Relaxed surfaces of YCu11Al (C2/m)

Miller indices refer to the conventional cell with roughly a = 4.8 Å, b = 11.9 Å, c = 6.6 Å, beta = 111.3°. A slab's termination, or an adsorbate's site, needn't be the most stable one. Unless it was free, the lattice is the bulk crystal's, which may come from another functional.

A (021) slab (3 Al, 33 Cu and 3 Y atoms), relaxed in r2SCAN with the first 20 atoms held:
39
Lattice="4.7918 0 0 -0.0217 8.4414 0 0 0 26.7646" pbc="T T F"
Cu 2.407 3.94 6.647
Al 1.163 6.107 7.172
Cu 1.234 1.848 7.328
Cu 3.593 1.864 7.339
Cu 2.401 8.176 7.311
Cu 3.542 6.045 7.354
Cu 0.019 3.949 7.554
Cu -0.012 8.178 8.089
Cu 2.406 0.911 9.441
Cu 0.026 2.002 9.4
Y 2.417 3.893 9.393
Cu 0.029 5.809 9.403
Cu 2.393 6.891 9.471
Cu 0.034 8.082 10.619
Cu 0.021 3.88 11.283
Cu 1.23 1.754 11.511
Al 3.626 1.754 11.511
Cu 1.22 5.975 11.511
Cu 3.616 5.975 11.511
Cu 2.419 8.069 11.738
Cu 2.407 3.873 12.405
Cu 2.437 1.489 13.624
Cu 0.006 5.038 13.591
Cu 2.412 6.165 13.593
Y 0.022 8.039 13.642
Cu 0.054 2.603 13.655
Cu 2.45 3.758 14.839
Cu 2.423 8.001 15.435
Cu 1.24 1.657 15.722
Cu 3.646 1.655 15.717
Al 1.224 5.868 15.69
Cu 3.634 5.866 15.691
Cu 0.047 3.746 16.016
Cu 0.019 7.982 16.778
Cu 2.445 0.746 17.66
Y 2.452 3.73 17.725
Cu 2.44 6.738 17.671
Cu 0.051 1.793 17.812
Cu 0.056 5.695 17.813

A (021) slab (3 Al, 33 Cu and 3 Y atoms), relaxed in r2SCAN with the first 19 atoms held:
39
Lattice="4.7918 0 0 -0.0217 8.4414 0 0 0 26.7646" pbc="T T F"
Cu 0.057 5.691 6.446
Cu 0.053 1.786 6.453
Y 2.455 3.723 6.54
Cu 2.447 0.74 6.606
Cu 2.44 6.732 6.59
Cu 0.019 7.977 7.49
Cu 0.049 3.739 8.253
Cu 3.649 1.649 8.547
Cu 1.241 1.651 8.543
Al 1.222 5.864 8.568
Cu 3.634 5.859 8.565
Cu 2.424 7.994 8.831
Cu 2.45 3.752 9.427
Cu 2.44 1.475 10.634
Cu 0.055 2.594 10.619
Y 0.022 8.034 10.644
Cu 0.01 5.033 10.669
Cu 2.417 6.152 10.655
Cu 2.406 3.868 11.863
Cu 2.418 8.064 12.497
Al 3.634 1.748 12.738
Cu 1.233 1.755 12.745
Cu 1.215 5.963 12.752
Cu 3.614 5.967 12.761
Cu 0.015 3.874 12.998
Cu 0.032 8.079 13.7
Cu 2.408 0.904 14.814
Cu 2.391 6.887 14.788
Cu 0.026 1.992 14.862
Y 2.416 3.886 14.872
Cu 0.03 5.799 14.866
Cu -0.017 8.172 16.203
Cu 0.018 3.942 16.709
Cu 1.232 1.843 16.935
Cu 3.59 1.858 16.925
Cu 3.54 6.038 16.914
Cu 2.396 8.171 16.951
Al 1.16 6.1 17.097
Cu 2.405 3.934 17.618

A (021) slab with F added as an adsorbate (6 Al, 66 Cu, 1 F and 6 Y atoms), relaxed in r2SCAN with the first 40 atoms held:
79
Lattice="-9.5836 0 0 -4.7701 -8.4414 0 0 0 26.7646" pbc="T T F"
Cu -11.947 -4.501 6.647
Cu -7.155 -4.501 6.647
Al -8.399 -2.335 7.172
Al -3.607 -2.335 7.172
Cu -13.119 -6.593 7.328
Cu -10.761 -6.578 7.339
Cu -8.328 -6.593 7.328
Cu -5.969 -6.578 7.339
Cu -7.161 -0.265 7.311
Cu -2.369 -0.265 7.311
Cu -10.811 -2.397 7.354
Cu -6.019 -2.397 7.354
Cu -9.543 -4.492 7.554
Cu -4.751 -4.492 7.554
Cu -9.574 -0.264 8.089
Cu -4.782 -0.264 8.089
Cu -11.948 -7.53 9.441
Cu -7.156 -7.53 9.441
Cu -9.535 -6.44 9.4
Cu -4.744 -6.44 9.4
Y -11.937 -4.548 9.393
Y -7.145 -4.548 9.393
Cu -9.533 -2.632 9.403
Cu -4.741 -2.632 9.403
Cu -7.169 -1.55 9.471
Cu -2.377 -1.55 9.471
Cu -9.528 -0.36 10.619
Cu -4.736 -0.36 10.619
Cu -9.541 -4.561 11.283
Cu -4.749 -4.561 11.283
Cu -13.123 -6.688 11.511
Al -10.727 -6.688 11.511
Cu -8.331 -6.688 11.511
Al -5.936 -6.688 11.511
Cu -10.738 -2.467 11.511
Cu -8.342 -2.467 11.511
Cu -5.946 -2.467 11.511
Cu -3.55 -2.467 11.511
Cu -7.143 -0.372 11.738
Cu -2.352 -0.372 11.738
Cu -11.947 -4.569 12.413
Cu -7.148 -4.565 12.416
Cu -11.9 -6.931 13.636
Cu -7.14 -6.933 13.635
Cu -9.504 -5.866 13.599
Cu -9.556 -3.372 13.559
Cu -4.765 -3.402 13.595
Cu -7.16 -2.284 13.605
Cu -2.345 -2.291 13.609
Y -9.538 -0.36 13.641
Y -4.744 -0.418 13.633
Cu -4.714 -5.82 13.658
Cu -11.936 -4.669 14.865
Cu -7.09 -4.658 14.869
Cu -7.131 -0.411 15.413
Cu -2.364 -0.422 15.42
Cu -13.113 -6.734 15.722
Cu -5.925 -6.742 15.707
Cu -9.514 -4.652 15.737
Cu -5.934 -2.588 15.69
Al -3.538 -2.602 15.702
Cu -10.714 -2.538 15.74
Al -8.349 -2.516 15.735
Cu -10.699 -6.762 15.755
Cu -8.335 -6.759 15.757
Cu -4.738 -4.681 16.09
Cu -4.749 -0.596 16.698
Cu -9.555 -0.283 16.711
Cu -11.978 -7.667 17.655
Cu -7.058 -7.655 17.655
Cu -7.048 -1.676 17.669
Cu -2.402 -1.66 17.674
Cu -4.731 -6.483 17.82
Y -11.522 -4.659 17.82
Cu -4.716 -2.863 17.827
Cu -9.519 -7.008 17.867
Y -7.521 -4.688 17.851
Cu -9.505 -2.33 17.884
F -9.532 -4.628 18.959

A (021) slab with F added as an adsorbate (6 Al, 66 Cu, 1 F and 6 Y atoms), relaxed in r2SCAN with the first 40 atoms held:
79
Lattice="-9.5836 0 0 -4.7701 -8.4414 0 0 0 26.7646" pbc="T T F"
Cu -11.947 -4.501 6.647
Cu -7.155 -4.501 6.647
Al -8.399 -2.335 7.172
Al -3.607 -2.335 7.172
Cu -13.119 -6.593 7.328
Cu -10.761 -6.578 7.339
Cu -8.328 -6.593 7.328
Cu -5.969 -6.578 7.339
Cu -7.161 -0.265 7.311
Cu -2.369 -0.265 7.311
Cu -10.811 -2.397 7.354
Cu -6.019 -2.397 7.354
Cu -9.543 -4.492 7.554
Cu -4.751 -4.492 7.554
Cu -9.574 -0.264 8.089
Cu -4.782 -0.264 8.089
Cu -11.948 -7.53 9.441
Cu -7.156 -7.53 9.441
Cu -9.535 -6.44 9.4
Cu -4.744 -6.44 9.4
Y -11.937 -4.548 9.393
Y -7.145 -4.548 9.393
Cu -9.533 -2.632 9.403
Cu -4.741 -2.632 9.403
Cu -7.169 -1.55 9.471
Cu -2.377 -1.55 9.471
Cu -9.528 -0.36 10.619
Cu -4.736 -0.36 10.619
Cu -9.541 -4.561 11.283
Cu -4.749 -4.561 11.283
Cu -13.123 -6.688 11.511
Al -10.727 -6.688 11.511
Cu -8.331 -6.688 11.511
Al -5.936 -6.688 11.511
Cu -10.738 -2.467 11.511
Cu -8.342 -2.467 11.511
Cu -5.946 -2.467 11.511
Cu -3.55 -2.467 11.511
Cu -7.143 -0.372 11.738
Cu -2.352 -0.372 11.738
Cu -11.944 -4.567 12.412
Cu -7.152 -4.567 12.392
Cu -11.907 -6.935 13.625
Cu -7.122 -6.943 13.62
Cu -9.503 -5.835 13.64
Cu -9.564 -3.391 13.603
Cu -4.771 -3.397 13.582
Cu -7.168 -2.287 13.604
Cu -2.345 -2.289 13.602
Y -9.533 -0.389 13.632
Y -4.741 -0.396 13.634
Cu -4.705 -5.833 13.653
Cu -7.122 -4.666 14.83
Cu -11.897 -4.677 14.859
Cu -7.137 -0.432 15.42
Cu -2.347 -0.427 15.408
Cu -13.109 -6.783 15.714
Cu -10.702 -6.774 15.718
Cu -8.32 -6.768 15.703
Cu -5.904 -6.772 15.697
Cu -10.734 -2.569 15.745
Cu -5.94 -2.585 15.673
Al -3.552 -2.58 15.68
Al -8.362 -2.546 15.736
Cu -9.512 -4.686 15.978
Cu -4.707 -4.693 16.015
Cu -4.783 -0.483 16.736
Cu -9.568 -0.438 16.763
Cu -11.903 -7.675 17.646
Cu -7.086 -7.64 17.64
Cu -2.45 -1.598 17.619
Y -7.096 -4.697 17.701
Cu -7.1 -1.684 17.67
Cu -9.478 -6.721 17.789
Cu -4.702 -6.62 17.8
Cu -4.735 -2.743 17.799
Y -11.822 -4.648 17.87
Cu -9.477 -2.703 17.873
F -10.531 -3.828 19.304

A (021) slab (6 Al, 66 Cu and 6 Y atoms), relaxed in r2SCAN with the first 40 atoms held:
78
Lattice="-9.5836 0 0 -4.7701 -8.4414 0 0 0 26.7646" pbc="T T F"
Cu -11.947 -4.501 6.647
Cu -7.155 -4.501 6.647
Al -8.399 -2.335 7.172
Al -3.607 -2.335 7.172
Cu -13.119 -6.593 7.328
Cu -10.761 -6.578 7.339
Cu -8.328 -6.593 7.328
Cu -5.969 -6.578 7.339
Cu -7.161 -0.265 7.311
Cu -2.369 -0.265 7.311
Cu -10.811 -2.397 7.354
Cu -6.019 -2.397 7.354
Cu -9.543 -4.492 7.554
Cu -4.751 -4.492 7.554
Cu -9.574 -0.264 8.089
Cu -4.782 -0.264 8.089
Cu -11.948 -7.53 9.441
Cu -7.156 -7.53 9.441
Cu -9.535 -6.44 9.4
Cu -4.744 -6.44 9.4
Y -11.937 -4.548 9.393
Y -7.145 -4.548 9.393
Cu -9.533 -2.632 9.403
Cu -4.741 -2.632 9.403
Cu -7.169 -1.55 9.471
Cu -2.377 -1.55 9.471
Cu -9.528 -0.36 10.619
Cu -4.736 -0.36 10.619
Cu -9.541 -4.561 11.283
Cu -4.749 -4.561 11.283
Cu -13.123 -6.688 11.511
Al -10.727 -6.688 11.511
Cu -8.331 -6.688 11.511
Al -5.936 -6.688 11.511
Cu -10.738 -2.467 11.511
Cu -8.342 -2.467 11.511
Cu -5.946 -2.467 11.511
Cu -3.55 -2.467 11.511
Cu -7.143 -0.372 11.738
Cu -2.352 -0.372 11.738
Cu -11.945 -4.567 12.401
Cu -7.152 -4.566 12.4
Cu -11.916 -6.947 13.625
Cu -7.125 -6.947 13.625
Cu -9.559 -3.397 13.589
Cu -4.769 -3.398 13.591
Cu -7.152 -2.28 13.594
Cu -2.359 -2.281 13.594
Y -9.539 -0.396 13.648
Y -4.747 -0.397 13.646
Cu -9.507 -5.838 13.655
Cu -4.716 -5.839 13.656
Cu -11.903 -4.679 14.839
Cu -7.11 -4.679 14.838
Cu -7.138 -0.435 15.437
Cu -2.347 -0.436 15.437
Cu -13.113 -6.779 15.72
Cu -10.705 -6.781 15.713
Cu -8.321 -6.779 15.718
Cu -5.913 -6.781 15.714
Cu -10.721 -2.572 15.691
Al -8.34 -2.566 15.691
Cu -5.93 -2.573 15.694
Al -3.548 -2.567 15.691
Cu -9.512 -4.69 16.013
Cu -4.72 -4.69 16.01
Cu -4.756 -0.452 16.768
Cu -9.545 -0.448 16.769
Cu -11.905 -7.687 17.656
Cu -7.116 -7.686 17.657
Y -11.898 -4.699 17.715
Y -7.11 -4.699 17.714
Cu -7.126 -1.697 17.671
Cu -2.328 -1.697 17.671
Cu -9.507 -6.643 17.805
Cu -4.716 -6.635 17.809
Cu -9.505 -2.723 17.816
Cu -4.712 -2.734 17.816

A (110) slab (3 Al, 33 Cu and 3 Y atoms), relaxed in r2SCAN with the first 20 atoms held:
39
Lattice="6.3647 0 0 0.8937 6.4286 0 0 0 26.6832" pbc="T T F"
Cu 3.652 3.379 6.743
Al 4.066 0.968 7.18
Cu 0.021 0.133 7.256
Cu 1.413 4.124 7.341
Cu 5.855 2.56 7.358
Cu 3.193 5.697 7.375
Cu 1.762 1.698 7.94
Cu 5.514 5.005 7.913
Cu 3.25 0.17 9.388
Cu 6.79 3.413 9.392
Cu 5.581 1.094 9.504
Y 3.612 3.369 9.478
Cu 1.647 5.632 9.47
Cu 1.523 1.542 10.571
Cu 5.614 5.124 10.877
Cu 3.974 1.202 11.507
Cu 5.931 2.631 11.497
Cu 1.524 4.061 11.486
Al 3.196 5.845 11.497
Cu 6.249 0.139 12.116
Cu 3.984 3.724 12.433
Y 1.873 1.882 13.581
Cu 5.036 1.863 13.588
Cu 6.267 4.135 13.569
Cu 2.298 5.086 13.587
Cu 4.699 6.02 13.609
Cu 6.088 0.004 14.746
Cu 3.848 3.629 15.029
Cu 6.154 2.492 15.649
Cu 4.149 1.081 15.676
Al 1.379 4.315 15.668
Cu 3.058 6.161 15.661
Cu 5.343 5.023 16.4
Cu 2.224 2.216 16.672
Cu 4.546 2.658 17.509
Cu 2.987 4.522 17.526
Y 0.117 0.389 17.642
Cu 3.299 0.318 17.784
Cu 6.863 3.603 17.785

A (110) slab with F added as an adsorbate (3 Al, 33 Cu, 1 F and 3 Y atoms), relaxed in r2SCAN with the first 20 atoms held:
40
Lattice="6.3647 0 0 0.8937 6.4286 0 0 0 26.6832" pbc="T T F"
Cu 3.652 3.379 6.743
Al 4.066 0.968 7.18
Cu 0.021 0.133 7.256
Cu 1.413 4.124 7.341
Cu 5.855 2.56 7.358
Cu 3.193 5.697 7.375
Cu 1.762 1.698 7.94
Cu 5.514 5.005 7.913
Cu 3.25 0.17 9.388
Cu 6.79 3.413 9.392
Cu 5.581 1.094 9.504
Y 3.612 3.369 9.478
Cu 1.647 5.632 9.47
Cu 1.523 1.542 10.571
Cu 5.614 5.124 10.877
Cu 3.974 1.202 11.507
Cu 5.931 2.631 11.497
Cu 1.524 4.061 11.486
Al 3.196 5.845 11.497
Cu 6.249 0.139 12.116
Cu 3.982 3.728 12.433
Y 1.871 1.881 13.562
Cu 5.026 1.86 13.592
Cu 6.265 4.133 13.573
Cu 2.315 5.114 13.602
Cu 4.702 6.023 13.63
Cu 6.11 0.022 14.77
Cu 3.82 3.603 15.007
Cu 6.184 2.448 15.643
Cu 4.144 1.073 15.699
Al 1.382 4.301 15.65
Cu 3.05 6.169 15.726
Cu 5.35 5.028 16.242
Cu 2.212 2.178 16.678
Cu 4.535 2.809 17.371
Cu 2.886 4.521 17.549
Cu 6.854 3.591 17.747
Y 6.39 0.377 17.801
Cu 3.284 0.257 17.852
F 4.874 0.171 19.21

A (110) slab with F added as an adsorbate (3 Al, 33 Cu, 1 F and 3 Y atoms), relaxed in r2SCAN with the first 20 atoms held:
40
Lattice="6.3647 0 0 0.8937 6.4286 0 0 0 26.6832" pbc="T T F"
Cu 3.652 3.379 6.743
Al 4.066 0.968 7.18
Cu 0.021 0.133 7.256
Cu 1.413 4.124 7.341
Cu 5.855 2.56 7.358
Cu 3.193 5.697 7.375
Cu 1.762 1.698 7.94
Cu 5.514 5.005 7.913
Cu 3.25 0.17 9.388
Cu 6.79 3.413 9.392
Cu 5.581 1.094 9.504
Y 3.612 3.369 9.478
Cu 1.647 5.632 9.47
Cu 1.523 1.542 10.571
Cu 5.614 5.124 10.877
Cu 3.974 1.202 11.507
Cu 5.931 2.631 11.497
Cu 1.524 4.061 11.486
Al 3.196 5.845 11.497
Cu 6.249 0.139 12.116
Cu 3.989 3.73 12.432
Y 1.883 1.894 13.564
Cu 5.039 1.863 13.591
Cu 6.259 4.129 13.599
Cu 2.3 5.086 13.593
Cu 4.691 6.018 13.628
Cu 6.093 0.003 14.746
Cu 3.855 3.624 15.022
Cu 4.149 1.074 15.669
Cu 6.182 2.451 15.662
Al 1.379 4.32 15.681
Cu 3.031 6.184 15.671
Cu 5.352 5.035 16.355
Cu 2.218 2.207 16.642
Cu 4.543 2.659 17.459
Cu 3.02 4.509 17.475
Cu 3.307 0.315 17.758
Cu 6.849 3.592 17.763
Y 0.117 0.368 17.944
F 0.081 0.232 19.904

A (11-1) slab (3 Al, 33 Cu and 3 Y atoms), relaxed in r2SCAN with the first 20 atoms held:
39
Lattice="6.3647 0 0 -0.9101 6.4424 0 0 0 26.6442" pbc="T T F"
Cu 4.539 1.553 6.755
Cu 2.314 0.769 7.339
Cu 4.972 3.903 7.328
Cu 0.905 4.768 7.293
Cu 0.399 2.33 7.358
Cu 3.197 5.643 7.355
Cu 2.666 3.193 7.916
Cu -0.853 6.347 7.93
Cu 1.344 1.505 9.399
Al 4.144 4.794 9.402
Y 4.519 1.554 9.476
Cu 0.132 3.803 9.481
Cu 1.633 5.725 9.496
Cu 2.434 3.398 10.562
Cu -0.76 6.269 10.912
Cu 2.433 0.886 11.496
Cu 0.477 2.315 11.496
Cu 4.885 3.744 11.496
Cu 3.204 5.536 11.496
Cu 0.803 4.803 12.08
Cu 4.886 1.231 12.443
Cu 0.803 0.818 13.58
Cu -0.415 3.088 13.583
Y 2.773 3.078 13.595
Cu 4.723 5.355 13.571
Al 2.307 6.312 13.578
Cu 0.634 4.955 14.72
Cu 4.75 1.356 15.062
Cu 0.707 2.463 15.648
Cu 3.103 5.273 15.641
Cu 2.289 0.645 15.661
Cu 5.057 3.881 15.664
Cu 5.366 6.396 16.378
Cu 3.128 2.755 16.672
Cu 3.891 0.455 17.515
Cu 5.462 2.335 17.536
Y 1.029 4.602 17.593
Cu 4.197 4.68 17.76
Al 1.406 1.381 17.875

A (11-1) slab with F added as an adsorbate (3 Al, 33 Cu, 1 F and 3 Y atoms), relaxed in r2SCAN with the first 20 atoms held:
40
Lattice="6.3647 0 0 -0.9101 6.4424 0 0 0 26.6442" pbc="T T F"
Cu 4.539 1.553 6.755
Cu 2.314 0.769 7.339
Cu 4.972 3.903 7.328
Cu 0.905 4.768 7.293
Cu 0.399 2.33 7.358
Cu 3.197 5.643 7.355
Cu 2.666 3.193 7.916
Cu -0.853 6.347 7.93
Cu 1.344 1.505 9.399
Al 4.144 4.794 9.402
Y 4.519 1.554 9.476
Cu 0.132 3.803 9.481
Cu 1.633 5.725 9.496
Cu 2.434 3.398 10.562
Cu -0.76 6.269 10.912
Cu 2.433 0.886 11.496
Cu 0.477 2.315 11.496
Cu 4.885 3.744 11.496
Cu 3.204 5.536 11.496
Cu 0.803 4.803 12.08
Cu 4.896 1.224 12.442
Cu 0.808 0.827 13.619
Cu -0.403 3.093 13.575
Y 2.771 3.08 13.576
Cu 4.724 5.362 13.566
Al 2.298 6.325 13.597
Cu 0.657 4.924 14.748
Cu 4.731 1.39 15.015
Cu 5.025 3.865 15.626
Cu 3.051 5.212 15.635
Cu 2.305 0.641 15.74
Cu 0.688 2.457 15.667
Cu 5.401 6.343 16.141
Cu 3.1 2.733 16.749
Cu 4.156 0.508 17.353
Cu 5.453 2.516 17.599
Y 1.037 4.709 17.718
Cu 4.203 4.707 17.716
Al 1.262 1.407 17.893
F 1.503 0.038 19.04

A (11-1) slab with F added as an adsorbate (3 Al, 33 Cu, 1 F and 3 Y atoms), relaxed in r2SCAN with the first 20 atoms held:
40
Lattice="6.3647 0 0 -0.9101 6.4424 0 0 0 26.6442" pbc="T T F"
Cu 4.539 1.553 6.755
Cu 2.314 0.769 7.339
Cu 4.972 3.903 7.328
Cu 0.905 4.768 7.293
Cu 0.399 2.33 7.358
Cu 3.197 5.643 7.355
Cu 2.666 3.193 7.916
Cu -0.853 6.347 7.93
Cu 1.344 1.505 9.399
Al 4.144 4.794 9.402
Y 4.519 1.554 9.476
Cu 0.132 3.803 9.481
Cu 1.633 5.725 9.496
Cu 2.434 3.398 10.562
Cu -0.76 6.269 10.912
Cu 2.433 0.886 11.496
Cu 0.477 2.315 11.496
Cu 4.885 3.744 11.496
Cu 3.204 5.536 11.496
Cu 0.803 4.803 12.08
Cu 4.889 1.231 12.446
Cu 0.794 0.831 13.582
Cu -0.427 3.105 13.588
Y 2.771 3.075 13.585
Cu 4.723 5.359 13.591
Al 2.322 6.291 13.586
Cu 0.648 4.962 14.748
Cu 4.723 1.386 15.035
Cu 2.291 0.689 15.614
Cu 0.737 2.542 15.64
Cu 5.058 3.908 15.695
Cu 3.078 5.256 15.698
Cu 5.387 6.403 16.221
Cu 3.131 2.818 16.68
Cu 5.463 2.16 17.394
Cu 3.784 0.46 17.508
Al 1.437 1.421 17.8
Y 0.92 4.617 17.788
Cu 4.181 4.775 17.831
F -0.607 4.785 19.196

A (11-1) slab with F added as an adsorbate (3 Al, 33 Cu, 1 F and 3 Y atoms), relaxed in r2SCAN with the first 20 atoms held:
40
Lattice="6.3647 0 0 -0.9101 6.4424 0 0 0 26.6442" pbc="T T F"
Cu 4.539 1.553 6.755
Cu 2.314 0.769 7.339
Cu 4.972 3.903 7.328
Cu 0.905 4.768 7.293
Cu 0.399 2.33 7.358
Cu 3.197 5.643 7.355
Cu 2.666 3.193 7.916
Cu -0.853 6.347 7.93
Cu 1.344 1.505 9.399
Al 4.144 4.794 9.402
Y 4.519 1.554 9.476
Cu 0.132 3.803 9.481
Cu 1.633 5.725 9.496
Cu 2.434 3.398 10.562
Cu -0.76 6.269 10.912
Cu 2.433 0.886 11.496
Cu 0.477 2.315 11.496
Cu 4.885 3.744 11.496
Cu 3.204 5.536 11.496
Cu 0.803 4.803 12.08
Cu 4.895 1.232 12.444
Cu 0.798 0.843 13.613
Cu -0.414 3.112 13.581
Y 2.789 3.076 13.59
Cu 4.72 5.371 13.585
Al 2.312 6.31 13.58
Cu 0.633 4.98 14.74
Cu 4.774 1.361 15.037
Cu 2.302 0.671 15.65
Cu 0.733 2.537 15.644
Cu 5.053 3.906 15.657
Cu 3.066 5.255 15.659
Cu 5.389 6.396 16.352
Cu 3.135 2.786 16.664
Cu 3.913 0.492 17.454
Cu 5.469 2.336 17.471
Cu 4.213 4.706 17.747
Al 1.411 1.421 17.801
Y 1.035 4.63 17.939
F 0.912 4.904 19.883
